Relaxed structures: Pm-3m Ti3AlC(100) on Pm-3m TbHg(100)

4 cells of Ti3AlC(100) on 5 of TbHg(100), with [001] along [012]; the film is strained by −0.8% and −0.8% in the plane and +0.7% along its normal. The learned potential PET-MAD placed the film on the substrate, for up to three pairs of terminations. DFT then relaxed up to 6 Å on each side of the interface, with the rest of the substrate held and the rest of the film rigid, and the same atoms of each slab alone.

The interface (12 Al, 12 C, 20 Hg, 20 Tb and 36 Ti atoms), relaxed in r2SCAN+rVV10:
100
Lattice="3.6946 7.3893 0 -7.3893 3.6946 0 0 0 40.32" pbc="T T F"
Hg -1.849 1.84 7.365
Hg -5.544 5.535 7.365
Hg -1.849 5.535 7.365
Hg 1.845 5.535 7.365
Hg -1.849 9.229 7.365
Tb -3.695 3.689 9.016
Tb -0.001 3.689 9.016
Tb -3.696 7.384 9.016
Tb -0.001 7.384 9.016
Tb -3.695 11.079 9.016
Hg -1.845 1.853 10.896
Hg -5.54 5.548 10.896
Hg -1.845 5.548 10.896
Hg 1.849 5.548 10.896
Hg -1.845 9.242 10.896
Tb 0 0 12.742
Tb -3.695 3.695 12.742
Tb 0 3.695 12.742
Tb -3.695 7.389 12.742
Tb 0 7.389 12.742
Hg -1.847 1.847 14.59
Hg -5.542 5.542 14.59
Hg -1.847 5.542 14.59
Hg 1.847 5.542 14.59
Hg -1.847 9.237 14.59
Tb -0.044 0.054 16.39
Tb -3.751 3.658 16.392
Tb 0.043 3.738 16.388
Tb -3.659 7.341 16.391
Tb -0.002 7.396 16.392
Hg -1.804 2.086 18.305
Hg -1.909 5.322 18.301
Hg -5.559 5.546 18.271
Hg 2.059 5.497 18.287
Hg -2.088 9.298 18.308
Tb -0.013 7.403 19.736
Tb -0.246 0.242 20.136
Tb -3.942 3.485 20.134
Tb 0.221 3.934 20.134
Tb -3.487 7.159 20.13
C -0.86 0.836 22.442
C -4.537 2.888 22.443
C 0.784 4.552 22.443
C -2.889 6.602 22.444
Ti -2.701 1.828 22.473
Ti -1.052 5.602 22.471
Ti 1.782 6.389 22.479
Ti -1.839 8.439 22.467
Ti -0.011 2.709 22.945
Ti -4.735 7.392 22.949
Ti -6.406 3.745 22.956
Ti -3.745 4.73 22.953
Al -0.03 7.414 24.577
Ti -1.105 0.882 24.653
Ti -4.579 2.643 24.653
Al -1.877 3.72 24.685
Ti 0.823 4.794 24.652
Ti -2.65 6.561 24.652
Al -3.724 9.262 24.684
Al -5.573 5.57 24.816
C -0.952 0.95 26.74
C -4.649 2.798 26.74
Ti -0.065 2.813 26.694
Ti -6.511 3.685 26.692
Ti -3.691 4.628 26.691
C 0.894 4.643 26.74
C -2.803 6.49 26.739
Ti -4.634 7.449 26.691
Ti -2.817 1.841 26.807
Ti -0.938 5.6 26.806
Ti 1.785 6.508 26.806
Ti -1.845 8.322 26.808
Ti -0.952 0.949 28.842
Ti -4.647 2.796 28.842
Al -1.879 3.722 28.833
Ti 0.895 4.643 28.842
Al -5.574 5.569 28.833
Ti -2.8 6.49 28.842
Al -0.032 7.417 28.833
Al -3.726 9.264 28.833
C -0.957 0.947 30.926
Ti -2.802 1.874 30.92
C -4.651 2.794 30.926
Ti -0.032 2.794 30.918
Ti -6.497 3.721 30.92
Ti -3.727 4.641 30.918
C 0.891 4.641 30.926
Ti -0.955 5.569 30.92
C -2.804 6.489 30.926
Ti 1.815 6.489 30.918
Ti -4.649 7.416 30.92
Ti -1.879 8.336 30.918
Al -1.878 3.722 32.878
Al -5.572 5.569 32.878
Al -0.03 7.416 32.878
Al -3.725 9.264 32.878
Ti -0.957 0.951 32.952
Ti -4.652 2.798 32.952
Ti 0.89 4.646 32.952
Ti -2.804 6.493 32.952

The strained slab of Pm-3m Ti3AlC(100) alone (12 Al, 12 C and 36 Ti atoms), relaxed in r2SCAN+rVV10:
60
Lattice="3.6946 7.3893 0 -7.3893 3.6946 0 0 0 24" pbc="T T F"
C -0.965 0.959 6.706
C -4.66 2.806 6.706
C 0.882 4.653 6.706
C -2.813 6.501 6.706
Ti -2.813 1.882 6.998
Ti -0.042 2.806 6.998
Ti -6.507 3.73 6.998
Ti -3.736 4.653 6.998
Ti -0.965 5.577 6.998
Ti 1.806 6.5 6.998
Ti -4.66 7.424 6.998
Ti -1.889 8.348 6.998
Al -1.889 3.729 8.94
Al -5.584 5.577 8.94
Al -0.042 7.424 8.94
Al -3.736 9.271 8.94
Ti -0.965 0.959 8.951
Ti -4.66 2.806 8.951
Ti 0.882 4.653 8.951
Ti -2.812 6.501 8.951
C -0.966 0.959 11.038
Ti -2.813 1.882 11.04
C -4.661 2.806 11.038
Ti -0.041 2.805 11.04
Ti -6.507 3.73 11.04
Ti -3.736 4.653 11.04
C 0.881 4.653 11.038
Ti -0.965 5.577 11.04
C -2.813 6.5 11.038
Ti 1.806 6.5 11.04
Ti -4.66 7.424 11.04
Ti -1.889 8.348 11.04
Ti -0.963 0.958 13.137
Ti -4.658 2.805 13.137
Al -1.89 3.731 13.127
Ti 0.884 4.652 13.137
Al -5.585 5.578 13.127
Ti -2.811 6.5 13.137
Al -0.043 7.426 13.127
Al -3.737 9.273 13.127
C -0.968 0.956 15.22
Ti -2.813 1.883 15.214
C -4.662 2.803 15.22
Ti -0.043 2.803 15.212
Ti -6.508 3.73 15.214
Ti -3.738 4.65 15.212
C 0.88 4.65 15.22
Ti -0.966 5.577 15.214
C -2.815 6.497 15.22
Ti 1.804 6.498 15.212
Ti -4.66 7.425 15.214
Ti -1.89 8.345 15.212
Ti -0.968 0.96 17.247
Ti -4.662 2.807 17.247
Al -1.889 3.731 17.172
Ti 0.88 4.655 17.247
Al -5.583 5.578 17.172
Ti -2.815 6.502 17.247
Al -0.041 7.425 17.172
Al -3.736 9.273 17.172

The interface (12 Al, 12 C, 20 Hg, 20 Tb and 36 Ti atoms), relaxed in r2SCAN+rVV10:
100
Lattice="3.6946 7.3893 0 -7.3893 3.6946 0 0 0 40.32" pbc="T T F"
Hg -1.849 1.84 7.305
Hg -5.544 5.535 7.305
Hg -1.849 5.535 7.305
Hg 1.845 5.535 7.305
Hg -1.849 9.229 7.305
Tb -3.695 3.689 8.957
Tb -0.001 3.689 8.957
Tb -3.696 7.384 8.957
Tb -0.001 7.384 8.957
Tb -3.695 11.079 8.957
Hg -1.845 1.853 10.837
Hg -5.54 5.548 10.837
Hg -1.845 5.548 10.837
Hg 1.849 5.548 10.837
Hg -1.845 9.242 10.837
Tb 0 0 12.683
Tb -3.695 3.695 12.683
Tb 0 3.695 12.683
Tb -3.695 7.389 12.683
Tb 0 7.389 12.683
Hg -1.847 1.847 14.53
Hg -5.542 5.542 14.53
Hg -1.847 5.542 14.53
Hg 1.847 5.542 14.53
Hg -1.847 9.237 14.53
Tb -0.001 7.388 16.216
Tb -3.681 3.665 16.361
Tb -0.016 3.726 16.361
Tb -3.66 7.403 16.362
Tb 3.667 7.374 16.362
Hg -5.539 5.544 17.987
Hg -1.955 1.722 18.182
Hg 1.725 5.639 18.181
Hg -1.741 5.678 18.205
Hg -1.706 9.122 18.206
Tb -0.161 3.231 20.035
Tb -6.932 3.53 20.033
Tb -3.536 4.146 20.035
Tb 0.023 7.38 20.03
Tb -4.152 7.546 20.037
Al -5.541 5.535 22.241
Ti -1.177 0.942 22.463
Ti -4.649 2.507 22.461
Ti 0.954 4.866 22.463
Ti -2.512 6.424 22.461
Al -1.848 3.683 22.62
Al -3.695 9.23 22.62
Al 0.001 7.381 22.943
C -0.921 0.916 24.532
Ti 0.043 2.745 24.458
C -4.619 2.764 24.531
Ti -6.448 3.728 24.459
Ti -3.736 4.626 24.458
C 0.926 4.607 24.532
C -2.773 6.455 24.53
Ti -4.634 7.338 24.457
Ti -2.751 1.891 24.687
Ti -0.943 5.479 24.686
Ti 1.901 6.437 24.688
Ti -1.899 8.323 24.685
Ti -0.848 0.937 26.637
Ti -4.64 2.836 26.636
Ti 0.948 4.534 26.637
Al -5.541 5.533 26.626
Ti -2.844 6.434 26.636
Al -1.846 3.685 26.67
Al 0.001 7.38 26.665
Al -3.693 9.227 26.67
C -0.924 0.914 28.737
Ti -2.77 1.839 28.728
C -4.618 2.761 28.737
Ti 0.002 2.76 28.727
Ti -6.465 3.686 28.728
Ti -3.692 4.608 28.727
C 0.924 4.608 28.737
Ti -0.923 5.534 28.728
C -2.771 6.456 28.737
Ti 1.849 6.455 28.727
Ti -4.618 7.381 28.728
Ti -1.845 8.302 28.727
Ti -0.921 0.915 30.805
Ti -4.615 2.763 30.805
Al -1.845 3.689 30.834
Ti 0.926 4.61 30.805
Al -5.539 5.536 30.834
Ti -2.768 6.457 30.805
Al 0.003 7.384 30.834
Al -3.692 9.231 30.834
Ti -2.767 1.84 32.746
Ti 0.002 2.762 32.748
Ti -6.461 3.687 32.746
Ti -3.692 4.61 32.748
Ti -0.919 5.534 32.746
Ti 1.849 6.457 32.748
Ti -4.614 7.382 32.746
Ti -1.845 8.304 32.748
C -0.921 0.915 33.041
C -4.616 2.763 33.041
C 0.926 4.61 33.041
C -2.768 6.457 33.041

The strained slab of Pm-3m Ti3AlC(100) alone (12 Al, 12 C and 36 Ti atoms), relaxed in r2SCAN+rVV10:
60
Lattice="3.6946 7.3893 0 -7.3893 3.6946 0 0 0 24" pbc="T T F"
Ti -0.921 0.91 6.7
Ti -4.615 2.757 6.7
Ti 0.926 4.605 6.7
Ti -2.768 6.452 6.7
Al -1.845 3.681 6.793
Al -5.539 5.528 6.793
Al 0.003 7.375 6.793
Al -3.692 9.223 6.793
Ti -2.768 1.834 8.748
Ti 0.003 2.757 8.748
Ti -6.463 3.681 8.748
Ti -3.692 4.604 8.748
Ti -0.921 5.528 8.748
Ti 1.85 6.452 8.748
Ti -4.615 7.375 8.748
Ti -1.845 8.299 8.748
C -0.921 0.91 8.757
C -4.616 2.757 8.757
C 0.926 4.604 8.757
C -2.768 6.452 8.757
Ti -0.921 0.91 10.841
Ti -4.615 2.757 10.841
Ti 0.927 4.604 10.841
Ti -2.768 6.452 10.841
Al -1.845 3.681 10.852
Al -5.539 5.528 10.852
Al 0.003 7.375 10.852
Al -3.692 9.223 10.852
C -0.922 0.909 12.944
Ti -2.769 1.835 12.935
C -4.617 2.757 12.944
Ti 0.004 2.756 12.934
Ti -6.463 3.682 12.935
Ti -3.691 4.603 12.934
C 0.925 4.604 12.944
Ti -0.921 5.529 12.935
C -2.769 6.451 12.944
Ti 1.851 6.451 12.934
Ti -4.616 7.377 12.935
Ti -1.844 8.298 12.934
Ti -0.919 0.911 15.011
Ti -4.614 2.758 15.011
Al -1.843 3.685 15.041
Ti 0.928 4.606 15.011
Al -5.538 5.532 15.041
Ti -2.767 6.453 15.011
Al 0.004 7.379 15.041
Al -3.691 9.227 15.041
Ti -2.765 1.835 16.953
Ti 0.004 2.758 16.954
Ti -6.46 3.683 16.953
Ti -3.691 4.605 16.954
Ti -0.918 5.53 16.953
Ti 1.851 6.453 16.954
Ti -4.612 7.377 16.953
Ti -1.844 8.3 16.954
C -0.919 0.911 17.247
C -4.614 2.758 17.247
C 0.928 4.606 17.247
C -2.767 6.453 17.247

The interface (12 Al, 12 C, 20 Hg, 20 Tb and 36 Ti atoms), relaxed in r2SCAN+rVV10:
100
Lattice="3.6946 7.3893 0 -7.3893 3.6946 0 0 0 38.4" pbc="T T F"
Tb -3.693 3.691 6.591
Tb 0.001 3.691 6.591
Tb -3.693 7.385 6.591
Tb 0.001 7.385 6.591
Tb -3.693 11.08 6.591
Hg -1.847 1.851 8.253
Hg -5.542 5.545 8.253
Hg -1.847 5.545 8.253
Hg 1.847 5.545 8.253
Hg -1.847 9.24 8.253
Tb -3.694 3.691 10.231
Tb 0.001 3.691 10.231
Tb -3.694 7.386 10.231
Tb 0.001 7.386 10.231
Tb -3.694 11.081 10.231
Hg -1.847 1.847 12.037
Hg -5.542 5.542 12.037
Hg -1.847 5.542 12.037
Hg 1.847 5.542 12.037
Hg -1.847 9.237 12.037
Tb 0 0 13.884
Tb -3.695 3.695 13.884
Tb 0 3.695 13.884
Tb -3.695 7.389 13.884
Tb 0 7.389 13.884
Hg -5.571 5.54 15.607
Hg -1.805 1.844 15.662
Hg -1.847 5.507 15.668
Hg 1.86 5.522 15.704
Hg -1.879 9.285 15.664
Tb -0.016 7.434 17.364
Tb -3.766 7.348 17.534
Tb -0.039 3.529 17.61
Tb -3.707 3.83 17.572
Tb -7.226 3.669 17.668
Hg 1.816 5.754 19.058
Hg -2.323 1.856 19.288
Hg -5.511 5.563 19.268
Hg -1.359 5.569 19.308
Hg -1.858 8.704 19.395
Ti -0.661 0.993 21.233
Ti -4.668 3.161 21.209
Ti 0.911 4.437 21.248
Ti -3.105 6.502 21.209
Al 0.055 7.43 21.17
Al -1.867 3.751 21.339
Al -3.761 9.316 21.322
Al -5.587 5.633 21.775
Ti -2.819 1.874 23.239
Ti -0.929 5.668 23.237
Ti -1.828 8.37 23.208
C -0.95 0.996 23.303
C -4.644 2.845 23.28
C 0.893 4.691 23.315
C -2.796 6.545 23.282
Ti 1.78 6.557 23.261
Ti -0.11 2.884 23.415
Ti -6.527 3.692 23.402
Ti -3.645 4.659 23.393
Ti -4.607 7.542 23.401
Ti -1.021 0.98 25.405
Ti -4.623 2.775 25.394
Al -1.88 3.773 25.435
Ti 0.873 4.764 25.409
Al -5.566 5.616 25.406
Ti -2.725 6.567 25.394
Al -0.03 7.467 25.4
Al -3.718 9.311 25.434
C -0.952 1 27.502
Ti -2.799 1.925 27.493
C -4.647 2.847 27.502
Ti -0.026 2.847 27.492
Ti -6.494 3.772 27.493
Ti -3.721 4.694 27.492
C 0.895 4.695 27.502
Ti -0.952 5.62 27.493
C -2.8 6.542 27.502
Ti 1.821 6.541 27.492
Ti -4.646 7.467 27.493
Ti -1.874 8.389 27.492
Ti -0.949 1.002 29.57
Ti -4.644 2.849 29.57
Al -1.873 3.775 29.599
Ti 0.898 4.696 29.57
Al -5.568 5.623 29.599
Ti -2.797 6.544 29.57
Al -0.026 7.47 29.599
Al -3.721 9.317 29.599
Ti -2.795 1.926 31.511
Ti -0.026 2.849 31.513
Ti -6.49 3.773 31.511
Ti -3.721 4.696 31.513
Ti -0.948 5.621 31.511
Ti 1.821 6.543 31.513
Ti -4.643 7.468 31.511
Ti -1.874 8.391 31.513
C -0.95 1.002 31.805
C -4.644 2.849 31.805
C 0.898 4.696 31.805
C -2.797 6.544 31.805
